Relaxed structures from a DFT study of interstitial O at the metastable form of the coincidence interface of Al3Sc(111) with N-terminated wurtzite AlN(000-1)

They can include metastable forms and reference structures, such as a clean host or a free molecule. Learned potentials proposed many of the starting structures, and made any amorphous part.

A periodic cell (Al133N52OSc27), relaxed in r2SCAN with the first 42 atoms held:
213
Lattice="11.5584 0 0 -5.7792 10.0099 0 0.3894 -1.8111 26.6901" pbc="T T T"
Al 9.42 2.101 21.526
N 1.853 -0.724 21.648
N 4.977 0.054 21.647
N 8.051 0.807 21.589
N -0.331 1.564 21.59
N 5.889 3.166 21.634
N -2.583 3.933 21.593
N 0.543 4.616 21.643
N 3.635 5.432 21.63
N -1.694 6.969 21.648
N 4.478 8.525 21.636
N 2.796 2.352 21.708
N 6.724 6.248 21.71
N 1.389 7.705 21.703
Al 0.049 -0.235 22.244
Al 3.196 0.533 22.243
Al 6.301 1.373 22.24
Al -1.216 5.163 22.246
Al 1.875 5.885 22.248
Al 4.902 6.737 22.244
Al -3.457 7.501 22.243
Al -0.384 8.271 22.239
Al 8.496 -0.977 22.255
Al 0.986 2.839 22.268
Al 4.128 3.683 22.251
Al 7.207 4.435 22.262
Al 2.168 -0.406 24.785
Al 5.074 -0.422 24.788
Al 5.026 4.549 24.825
Al 2.16 4.64 24.823
Al -2.169 7.077 24.792
Al 3.672 7.075 24.819
Al 8.001 -0.41 24.886
Al 10.89 -0.394 24.856
Al 6.504 2.029 24.861
Al 0.692 2.117 24.888
Sc 3.564 2.085 24.885
Al 7.94 4.536 24.891
Al -0.761 4.61 24.861
Sc 6.538 7.043 24.883
Sc 0.753 7.132 24.888
Sc 9.395 2.08 24.975
Al 3.243 2.208 0.534
Al 1.782 4.74 0.541
Al 4.679 4.703 0.52
Al 0.334 7.229 0.518
Al 6.112 7.198 0.536
Al -3.982 9.732 0.532
Al -1.109 9.723 0.534
Al 1.818 9.721 0.533
Al 4.696 9.73 0.516
Sc 0.373 2.24 0.572
Sc 6.135 2.182 0.573
Al 9.037 2.207 0.569
Al -1.102 4.741 0.573
Al 7.552 4.704 0.574
Sc -2.575 7.23 0.576
Sc 3.238 7.221 0.574
Al 0.362 0.545 2.913
Sc 3.245 0.537 2.91
Al 6.135 0.533 2.916
Sc 9.031 0.531 2.905
Al -1.088 3.049 2.93
Al 4.688 3.034 2.919
Al 7.581 3.038 2.932
Al 1.806 3.05 2.911
Al 3.242 5.545 2.921
Sc 6.122 5.538 2.916
Al -2.542 5.55 2.939
Sc 0.356 5.557 2.913
Al -3.984 8.043 2.913
Al -1.099 8.048 2.919
Al 1.802 8.047 2.918
Al 4.688 8.039 2.916
Al 1.804 1.366 5.269
Al 4.703 1.361 5.288
Al 7.59 1.358 5.28
Al 10.475 1.362 5.272
Al 0.369 3.885 5.277
Sc 3.253 3.866 5.287
Al 6.136 3.876 5.297
Sc 9.027 3.876 5.316
Al -1.083 6.372 5.303
Al 1.802 6.371 5.295
Al 4.699 6.363 5.295
Al 7.576 6.371 5.301
Al -2.534 8.856 5.281
Sc 0.356 8.864 5.271
Al 3.253 8.865 5.274
Sc 6.142 8.862 5.263
Al 1.839 -0.272 7.631
Al 7.568 -0.326 7.625
Al 10.496 -0.289 7.61
Sc 0.372 2.247 7.597
Sc 6.195 2.192 7.634
Al 4.652 -0.305 7.671
Al 3.287 2.145 7.679
Al 9.056 2.214 7.658
Al -1.075 4.713 7.694
Al 1.829 4.698 7.675
Al 4.714 4.67 7.685
Al 7.582 4.708 7.708
Sc -2.547 7.179 7.691
Al 0.342 7.209 7.673
Sc 3.258 7.196 7.653
Al 6.15 7.224 7.688
Al 0.519 0.637 9.832
Al 6.029 0.311 9.894
Sc 9.015 0.523 9.988
Al 4.699 2.786 9.998
Al 1.987 2.985 10.009
Al 3.283 5.53 10.024
Al 1.743 8.028 10.04
Al 4.71 8.091 9.986
Al -1.047 3.04 10.058
Al 7.712 3.038 10.112
Al -2.526 5.515 10.102
Sc 0.388 5.493 10.099
Sc 6.141 5.541 10.132
Al -1.251 8.057 10.094
Al -4.02 8.305 10.057
Sc 3.216 0.516 11.929
O 9.349 0.437 12.149
Sc 11.335 -0.3 12.274
Sc 6.256 1.655 12.272
Al 0.694 2.769 12.345
Sc 3.669 3.879 12.292
Al -3.432 7.209 12.325
Al 7.501 4.465 12.439
Al -1.283 5.009 12.439
Al 1.833 6.223 12.436
Al 4.67 6.736 12.419
Al -0.039 8.45 12.384
Al 9.406 2.269 12.46
Al 2.732 8.865 12.517
N 3.173 0.557 14.142
N -3.488 7.471 14.24
N 0.943 2.889 14.301
N 4.05 3.661 14.343
N -0.377 8.266 14.292
N 8.495 -0.959 14.442
N 0.053 -0.216 14.367
N 6.31 1.383 14.355
N 9.397 2.115 14.4
N 7.197 4.427 14.362
N -1.242 5.191 14.366
N 1.833 5.976 14.369
N 4.946 6.724 14.366
Al 1.859 -0.72 14.778
Al 4.945 0.072 14.778
Al 2.729 2.329 14.8
Al 6.722 6.22 14.842
Al -1.699 6.991 14.83
Al 8.07 0.843 14.921
Al -0.383 1.59 14.877
Al 5.832 3.177 14.88
Al -2.587 3.907 14.898
Al 0.528 4.679 14.865
Al 3.612 5.459 14.893
Al 1.382 7.764 14.902
Al 4.501 8.511 14.903
N 1.871 -0.726 16.707
N 4.947 0.057 16.711
N 2.74 2.339 16.716
N 6.741 6.23 16.748
N -1.711 6.992 16.74
N 8.075 0.838 16.837
N -0.373 1.595 16.803
N 5.845 3.156 16.773
N -2.589 3.905 16.821
N 0.528 4.664 16.769
N 3.619 5.445 16.789
N 1.381 7.748 16.789
N 4.512 8.513 16.795
Al 8.507 -0.992 17.301
Al 0.09 -0.227 17.266
Al 3.182 0.558 17.283
Al 6.266 1.348 17.274
Al 0.988 2.874 17.289
Al 4.058 3.638 17.288
Al 7.174 4.443 17.297
Al -1.242 5.205 17.287
Al 1.842 5.957 17.316
Al 4.965 6.721 17.312
Al -3.482 7.499 17.292
Al -0.388 8.279 17.296
Al 9.414 2.112 17.35
N 8.497 -1.01 19.201
N 0.093 -0.239 19.174
N 3.182 0.561 19.194
N 6.261 1.343 19.178
N 1.012 2.868 19.19
N 4.075 3.638 19.195
N 7.17 4.455 19.196
N -1.232 5.21 19.186
N 1.848 5.946 19.214
N 4.963 6.723 19.212
N -3.48 7.492 19.201
N -0.376 8.274 19.203
N 9.418 2.106 19.341
Al 1.862 -0.73 19.747
Al 4.952 0.053 19.747
Al 7.994 0.753 19.679
Al -0.259 1.551 19.683
Al 5.855 3.15 19.739
Al -2.61 4.009 19.687
Al 0.536 4.653 19.75
Al 3.63 5.434 19.738
Al -1.698 6.992 19.747
Al 4.505 8.515 19.739
Al 2.778 2.357 19.776
Al 6.727 6.24 19.779
Al 1.389 7.722 19.771

A periodic cell (Al133N52OSc27), relaxed in r2SCAN with the first 42 atoms held:
213
Lattice="11.5584 0 0 -5.7792 10.0099 0 0.3894 -1.8111 26.6901" pbc="T T T"
Al 9.42 2.101 21.526
N 1.853 -0.724 21.648
N 4.977 0.054 21.647
N 8.051 0.807 21.589
N -0.331 1.564 21.59
N 5.889 3.166 21.634
N -2.583 3.933 21.593
N 0.543 4.616 21.643
N 3.635 5.432 21.63
N -1.694 6.969 21.648
N 4.478 8.525 21.636
N 2.796 2.352 21.708
N 6.724 6.248 21.71
N 1.389 7.705 21.703
Al 0.049 -0.235 22.244
Al 3.196 0.533 22.243
Al 6.301 1.373 22.24
Al -1.216 5.163 22.246
Al 1.875 5.885 22.248
Al 4.902 6.737 22.244
Al -3.457 7.501 22.243
Al -0.384 8.271 22.239
Al 8.496 -0.977 22.255
Al 0.986 2.839 22.268
Al 4.128 3.683 22.251
Al 7.207 4.435 22.262
Al 2.168 -0.406 24.785
Al 5.074 -0.422 24.788
Al 5.026 4.549 24.825
Al 2.16 4.64 24.823
Al -2.169 7.077 24.792
Al 3.672 7.075 24.819
Al 8.001 -0.41 24.886
Al 10.89 -0.394 24.856
Al 6.504 2.029 24.861
Al 0.692 2.117 24.888
Sc 3.564 2.085 24.885
Al 7.94 4.536 24.891
Al -0.761 4.61 24.861
Sc 6.538 7.043 24.883
Sc 0.753 7.132 24.888
Sc 9.395 2.08 24.975
Al 3.235 2.22 0.539
Al 4.672 4.715 0.523
Al 1.774 4.751 0.543
Al 0.328 7.239 0.521
Al 6.106 7.21 0.541
Al -3.989 9.744 0.538
Al -1.115 9.734 0.537
Al 1.811 9.732 0.537
Al 4.691 9.741 0.52
Sc 6.128 2.194 0.574
Al 9.031 2.218 0.574
Sc 0.366 2.251 0.582
Al 7.547 4.714 0.577
Al -1.11 4.751 0.578
Sc -2.583 7.242 0.58
Sc 3.232 7.233 0.579
Al 0.349 0.566 2.932
Sc 3.231 0.56 2.917
Al 6.125 0.553 2.917
Sc 9.022 0.551 2.914
Al -1.098 3.068 2.944
Al 1.792 3.07 2.926
Al 4.674 3.057 2.921
Al 7.571 3.059 2.937
Al -2.553 5.567 2.944
Sc 0.344 5.577 2.922
Al 3.229 5.567 2.931
Sc 6.11 5.561 2.923
Al -4 8.067 2.925
Al -1.112 8.069 2.923
Al 1.791 8.067 2.923
Al 4.677 8.061 2.93
Al 1.786 1.399 5.298
Al 4.684 1.392 5.279
Al 7.577 1.385 5.28
Al 10.461 1.392 5.299
Al 0.351 3.908 5.305
Sc 3.235 3.896 5.295
Al 6.117 3.911 5.292
Sc 9.01 3.903 5.331
Al -1.094 6.396 5.311
Al 1.789 6.405 5.309
Al 4.675 6.398 5.31
Al 7.554 6.402 5.306
Al -2.555 8.886 5.285
Sc 0.342 8.894 5.271
Al 3.238 8.897 5.295
Sc 6.123 8.903 5.294
Al 4.618 -0.282 7.639
Al 7.541 -0.273 7.636
Al 10.446 -0.241 7.644
Sc 6.164 2.235 7.593
Al 1.829 -0.228 7.695
Al 3.273 2.174 7.677
Al 9.02 2.244 7.688
Sc 0.345 2.27 7.676
Al -1.096 4.738 7.712
Al 4.685 4.72 7.687
Al 7.55 4.744 7.708
Al 1.801 4.755 7.675
Sc -2.57 7.199 7.676
Al 0.32 7.246 7.682
Sc 3.231 7.26 7.705
Al 6.124 7.257 7.694
Al 5.952 0.365 9.82
Al 2.059 3.131 9.932
Sc 8.949 0.58 10.039
Al 0.403 0.675 9.965
Al 4.734 2.798 9.982
Al 3.271 5.597 10.044
Al -4.031 8.268 9.979
Al -1.112 3.075 10.128
Al 7.621 3.091 10.06
Sc 0.373 5.525 10.113
Al -2.557 5.555 10.119
Sc 6.122 5.619 10.132
Al -1.256 8.101 10.053
Al 1.665 8.09 10.095
Al 4.663 8.176 10.063
O 1.04 1.036 11.773
Sc 3.191 0.472 11.938
Sc 0.12 -0.682 12.327
Sc 6.368 1.512 12.276
Al 0.865 2.826 12.289
Sc 3.719 3.89 12.276
Al -3.36 7.264 12.314
Al 9.227 2.257 12.412
Al 7.468 4.463 12.431
Al -1.295 4.934 12.42
Al 1.868 6.256 12.431
Al 4.658 6.631 12.406
Al -0.099 8.453 12.397
Al 2.787 9.008 12.451
N 3.188 0.539 14.161
N 0.934 2.842 14.233
N 4.055 3.654 14.335
N -1.237 5.159 14.342
N 4.954 6.735 14.347
N -3.463 7.45 14.252
N -0.359 8.237 14.306
N 8.519 -0.961 14.408
N 0.072 -0.253 14.39
N 6.312 1.37 14.37
N 9.421 2.083 14.355
N 7.191 4.422 14.358
N 1.839 5.966 14.359
Al 1.895 -0.74 14.814
Al 4.956 0.054 14.78
Al 2.737 2.315 14.78
Al 0.533 4.653 14.834
Al 6.732 6.213 14.838
Al -1.679 6.959 14.832
Al 8.081 0.831 14.897
Al -0.377 1.552 14.861
Al 5.834 3.162 14.87
Al -2.583 3.883 14.869
Al 3.617 5.453 14.88
Al 1.404 7.756 14.887
Al 4.502 8.507 14.915
N 1.883 -0.74 16.726
N 4.955 0.043 16.714
N 2.74 2.331 16.701
N 0.537 4.644 16.743
N 6.744 6.223 16.745
N -1.7 6.971 16.74
N 8.086 0.827 16.82
N -0.367 1.584 16.789
N 5.848 3.147 16.767
N -2.585 3.886 16.8
N 3.627 5.438 16.777
N 1.396 7.742 16.778
N 4.513 8.502 16.801
Al 8.511 -0.998 17.306
Al 0.096 -0.237 17.265
Al 3.193 0.552 17.283
Al 6.274 1.338 17.263
Al 9.42 2.1 17.344
Al 0.992 2.861 17.286
Al 4.062 3.63 17.279
Al 7.178 4.431 17.286
Al -1.234 5.183 17.277
Al 1.848 5.946 17.302
Al 4.97 6.711 17.314
Al -3.471 7.481 17.296
Al -0.378 8.266 17.289
N 8.498 -1.014 19.203
N 0.095 -0.243 19.172
N 3.187 0.559 19.194
N 6.267 1.338 19.172
N 1.015 2.861 19.186
N 4.077 3.633 19.189
N 7.175 4.449 19.189
N -1.227 5.199 19.178
N 1.85 5.939 19.204
N 4.965 6.716 19.212
N -3.474 7.483 19.203
N -0.371 8.266 19.2
N 9.421 2.1 19.335
Al 1.866 -0.735 19.745
Al 4.958 0.048 19.744
Al 7.996 0.749 19.681
Al -0.257 1.546 19.685
Al 5.858 3.145 19.735
Al -2.608 4.004 19.685
Al 0.539 4.646 19.749
Al 3.631 5.429 19.737
Al -1.692 6.984 19.745
Al 4.508 8.51 19.74
Al 2.781 2.352 19.776
Al 6.73 6.233 19.779
Al 1.392 7.715 19.77

A periodic cell (Al133N52OSc27), relaxed in r2SCAN with the first 42 atoms held:
213
Lattice="11.5584 0 0 -5.7792 10.0099 0 0.3894 -1.8111 26.6901" pbc="T T T"
Al 9.42 2.101 21.526
N 1.853 -0.724 21.648
N 4.977 0.054 21.647
N 8.051 0.807 21.589
N -0.331 1.564 21.59
N 5.889 3.166 21.634
N -2.583 3.933 21.593
N 0.543 4.616 21.643
N 3.635 5.432 21.63
N -1.694 6.969 21.648
N 4.478 8.525 21.636
N 2.796 2.352 21.708
N 6.724 6.248 21.71
N 1.389 7.705 21.703
Al 0.049 -0.235 22.244
Al 3.196 0.533 22.243
Al 6.301 1.373 22.24
Al -1.216 5.163 22.246
Al 1.875 5.885 22.248
Al 4.902 6.737 22.244
Al -3.457 7.501 22.243
Al -0.384 8.271 22.239
Al 8.496 -0.977 22.255
Al 0.986 2.839 22.268
Al 4.128 3.683 22.251
Al 7.207 4.435 22.262
Al 2.168 -0.406 24.785
Al 5.074 -0.422 24.788
Al 5.026 4.549 24.825
Al 2.16 4.64 24.823
Al -2.169 7.077 24.792
Al 3.672 7.075 24.819
Al 8.001 -0.41 24.886
Al 10.89 -0.394 24.856
Al 6.504 2.029 24.861
Al 0.692 2.117 24.888
Sc 3.564 2.085 24.885
Al 7.94 4.536 24.891
Al -0.761 4.61 24.861
Sc 6.538 7.043 24.883
Sc 0.753 7.132 24.888
Sc 9.395 2.08 24.975
Al 3.237 2.228 0.535
Al 4.674 4.721 0.519
Al 1.776 4.758 0.538
Al 0.33 7.246 0.518
Al 6.107 7.216 0.536
Al -1.114 9.741 0.532
Al 1.813 9.738 0.534
Al 4.693 9.747 0.516
Al -3.987 9.751 0.532
Sc 6.129 2.2 0.568
Al 9.033 2.223 0.57
Sc 0.369 2.258 0.576
Al 7.549 4.721 0.572
Al -1.108 4.758 0.573
Sc -2.58 7.249 0.576
Sc 3.233 7.24 0.576
Al 0.353 0.58 2.921
Sc 3.233 0.573 2.91
Al 6.128 0.565 2.908
Sc 9.027 0.562 2.905
Al -1.093 3.081 2.933
Al 1.795 3.084 2.917
Al 4.676 3.072 2.911
Al 7.576 3.072 2.924
Al -2.55 5.582 2.937
Sc 0.347 5.588 2.912
Al 3.231 5.581 2.927
Sc 6.114 5.575 2.912
Al -3.996 8.078 2.914
Al -1.107 8.08 2.916
Al 1.795 8.078 2.917
Al 4.681 8.071 2.919
Al 1.791 1.413 5.287
Al 4.687 1.41 5.262
Al 7.591 1.401 5.255
Al 10.467 1.408 5.285
Al 0.357 3.929 5.289
Sc 3.24 3.909 5.293
Al 6.124 3.937 5.272
Sc 9.018 3.922 5.317
Al -1.09 6.417 5.301
Al 1.791 6.417 5.304
Al 4.68 6.417 5.302
Al 7.561 6.422 5.299
Al -2.552 8.902 5.272
Sc 0.348 8.911 5.261
Al 3.241 8.904 5.28
Sc 6.124 8.915 5.27
Sc 6.194 2.265 7.538
Al 1.821 -0.207 7.642
Al 4.623 -0.243 7.602
Al 7.558 -0.25 7.608
Al 10.462 -0.222 7.633
Sc 0.359 2.305 7.645
Al 3.286 2.214 7.721
Al 9.038 2.273 7.668
Al -1.095 4.769 7.706
Al 1.809 4.771 7.666
Al 4.717 4.758 7.658
Al 7.573 4.783 7.694
Sc -2.567 7.239 7.687
Al 0.319 7.277 7.671
Sc 3.232 7.266 7.711
Al 6.13 7.3 7.689
Al 5.962 0.442 9.749
Al 0.377 0.659 9.887
Al 4.84 2.94 9.883
Sc 8.933 0.598 10.008
Al 2.02 3.082 9.991
Al 4.645 8.207 10.048
Al -4.003 8.388 10.029
Al -1.062 3.095 10.117
Al 7.646 3.112 10.053
Al -2.536 5.593 10.141
Sc 0.359 5.584 10.079
Al 3.276 5.565 10.059
Sc 6.162 5.697 10.14
Al 1.66 8.132 10.096
Al -1.261 8.173 10.066
O 2.345 2.485 11.812
Sc 3.207 0.482 11.991
Sc 0.013 -0.516 12.32
Sc 6.391 1.444 12.272
Sc 3.842 3.846 12.278
Al -3.477 7.274 12.327
Al 9.326 2.194 12.431
Al 0.625 2.597 12.409
Al 7.469 4.448 12.43
Al -1.254 4.913 12.414
Al 1.883 6.217 12.425
Al 4.686 6.717 12.422
Al -0.09 8.442 12.399
Al 2.798 8.991 12.454
N 3.183 0.541 14.176
N 0.937 2.839 14.306
N 4.06 3.638 14.348
N -1.237 5.149 14.337
N -3.471 7.436 14.258
N -0.361 8.221 14.303
N 8.512 -0.974 14.415
N 0.067 -0.252 14.399
N 6.32 1.355 14.369
N 9.408 2.072 14.39
N 7.197 4.409 14.354
N 1.839 5.953 14.356
N 4.946 6.706 14.365
Al 1.883 -0.749 14.801
Al 4.959 0.043 14.778
Al 2.734 2.313 14.816
Al 6.727 6.196 14.847
Al -1.685 6.947 14.828
Al 8.079 0.815 14.915
Al -0.384 1.546 14.891
Al 5.844 3.143 14.871
Al -2.582 3.873 14.877
Al 0.533 4.646 14.851
Al 3.612 5.436 14.888
Al 1.401 7.741 14.892
Al 4.5 8.491 14.907
N 1.88 -0.748 16.722
N 4.955 0.034 16.713
N 2.745 2.324 16.724
N -1.703 6.964 16.738
N 8.082 0.816 16.833
N -0.372 1.575 16.813
N 5.851 3.137 16.769
N -2.586 3.882 16.808
N 0.533 4.644 16.758
N 3.623 5.427 16.785
N 6.743 6.212 16.75
N 1.394 7.732 16.781
N 4.512 8.494 16.798
Al 8.511 -1.008 17.309
Al 0.094 -0.247 17.269
Al 3.192 0.54 17.286
Al 6.272 1.329 17.27
Al 0.99 2.856 17.29
Al 4.066 3.623 17.289
Al 7.178 4.423 17.293
Al -1.237 5.18 17.285
Al 1.846 5.939 17.312
Al 4.967 6.703 17.313
Al -3.474 7.476 17.294
Al -0.38 8.258 17.29
Al 9.416 2.094 17.352
N 8.498 -1.019 19.205
N 0.095 -0.25 19.176
N 3.187 0.552 19.196
N 6.264 1.333 19.176
N 1.014 2.858 19.191
N 4.079 3.63 19.196
N 7.174 4.444 19.193
N -1.229 5.197 19.184
N 1.85 5.936 19.21
N 4.965 6.713 19.212
N -3.475 7.479 19.203
N -0.372 8.262 19.2
N 9.418 2.098 19.341
Al 1.865 -0.74 19.746
Al 4.956 0.043 19.746
Al 7.995 0.745 19.681
Al -0.258 1.542 19.683
Al 5.858 3.141 19.738
Al -2.609 4.001 19.687
Al 3.632 5.426 19.739
Al -1.694 6.981 19.747
Al 4.508 8.505 19.741
Al 2.781 2.348 19.776
Al 0.538 4.643 19.75
Al 6.729 6.23 19.778
Al 1.391 7.712 19.772
